Relaxed point defects in LiIn5Se8 (P4332)

Each is one defect in a periodic cell, named by the atoms that it adds and removes. Nearby atoms may have rearranged, and its site needn't be the most stable one. Unless it was free, the lattice is the bulk crystal's, which may come from another functional.

One In vacancy (In39Li8Se64, net moment 1 μB), relaxed in r2SCAN+rVV10:
111
Lattice="11.273 11.273 0 11.273 0 11.273 -22.546 -22.546 -22.546" pbc="T T T"
In -14.07 -14.168 -19.856
Se -12.522 -12.687 -18.383
In -15.382 -18.207 -18.339
Li -9.837 -12.753 -18.267
Se -9.871 -10.042 -18.347
Se -6.895 -6.904 -18.151
In -5.671 -11.156 -16.831
In -12.652 -12.866 -15.674
Se -9.94 -12.556 -15.569
Se -4.338 -6.913 -15.567
Li -15.508 -15.528 -15.51
Se -12.806 -15.534 -15.434
Se -7.188 -9.717 -15.24
In -14.077 -19.705 -14.134
In -8.496 -14.108 -14.063
In -4.414 -12.679 -12.787
Se -4.385 -9.907 -12.669
In -1.545 -4.345 -12.67
In -9.833 -18.381 -12.584
Se -7.1 -12.464 -12.588
Li -6.961 -9.663 -12.602
Se -10.02 -15.619 -12.55
Se -1.315 -7.025 -12.535
In -5.597 -16.842 -11.248
Se -4.315 -12.555 -10.022
Se -6.975 -9.922 -9.974
In -4.256 -9.734 -9.978
Se -1.487 -9.696 -9.899
Se 1.268 -6.925 -9.891
Se -1.406 -4.344 -9.929
In -7.091 -12.613 -9.843
Li -1.402 -7.013 -9.838
In 1.289 -4.181 -9.778
Se 1.44 -1.45 -9.755
Se -7.177 -15.368 -9.74
Se -4.059 -7.06 -9.736
In -8.411 -19.632 -8.428
In 2.903 2.888 -8.354
In -1.312 -9.931 -7.259
Se -4.085 -9.742 -7.213
Se -1.399 -7.147 -7.178
Se 1.482 -4.038 -7.089
Li 1.411 -1.373 -7.06
Se 4.089 -1.449 -7.121
In -4.062 -6.954 -6.98
Se -1.272 -1.321 -7.008
Se 1.39 1.299 -6.96
Se -4.294 -15.53 -6.945
In 4.21 -4.15 -6.94
Se -6.825 -6.9 -6.832
In -5.573 -11.269 -5.683
In 0.084 -5.678 -5.627
Se -1.321 -10.117 -4.531
In 1.412 -9.763 -4.397
Se 1.329 -1.365 -4.368
In -1.401 -1.53 -4.349
Se -4.131 -12.858 -4.223
Se -4.145 -6.949 -4.214
Se 4.349 -4.254 -4.229
In 1.547 1.325 -4.237
Se -1.5 -4.23 -4.058
Se 4.248 1.464 -4.086
In 4.418 4.201 -4.075
Li 7.107 7.037 -4.138
Se 1.496 -7.106 -4.027
In 4.182 -6.952 -4.027
In -2.757 -8.701 -2.865
In 2.711 -2.836 -2.718
Se 7.04 -4.192 -1.555
Se 9.677 -1.594 -1.58
Se 0.847 -9.451 -1.506
In 6.91 -1.464 -1.516
Se 1.603 1.472 -1.492
Se 7.236 7.142 -1.494
Se -0.802 -7.75 -1.412
Se 6.873 1.259 -1.366
Li 4.239 1.393 -1.405
Se 4.19 4.102 -1.394
Se 1.328 -4.527 -1.346
In -1.243 -3.904 -1.342
Se 4.232 -1.278 -1.298
Se 3.91 -7.091 -1.227
In 11.104 -0.092 0.009
In 0.087 0.016 0.02
In 5.609 -5.661 0.054
Se 1.678 -7.023 1.108
Se 6.906 -1.269 1.291
Se 4.306 1.414 1.28
In 7.028 1.51 1.338
Li 10.048 4.067 1.272
Se 10.01 6.771 1.262
In 1.495 -4.319 1.389
Se 7.279 4.202 1.434
In 4.139 -1.279 1.457
Se 4.212 -4.046 1.616
Se 9.738 1.487 1.554
Se 12.726 9.729 1.565
In 8.396 -2.783 2.822
Se 9.892 4.168 4.038
Se 7.14 1.573 4.147
In 9.932 1.434 4.23
Se 12.817 7.125 4.152
Se 15.383 9.868 4.213
In 15.543 7.165 4.404
Se 7.012 -4.253 4.455
In 11.363 5.587 5.66
Se 10.014 1.294 6.948
Se 7.114 -1.515 7.089
Se 15.683 6.964 7.095
Se 12.882 4.094 7.195
Se 20.988 9.963 9.719
